Relaxed structures from a DFT study of the gas-phase protolysis SiH(CH3)3 + HI → SiHI(CH3)2 + CH4

They can include metastable forms and fragments. Learned potentials proposed many of the starting structures.

A free molecule (2 C, 7 H, 1 I and 1 Si atoms, singlet), relaxed in ωB97X-D3(BJ):
11
pbc="F F F"
C -1.199 -0.045 1.047
H -1.035 0.954 1.478
H -2.082 0 0.389
H -1.413 -0.744 1.87
Si 0.295 -0.591 0.082
H 0.113 -1.969 -0.439
C 0.717 0.587 -1.295
H 1.618 0.256 -1.834
H 0.906 1.595 -0.895
H -0.116 0.647 -2.014
I 2.195 -0.688 1.61
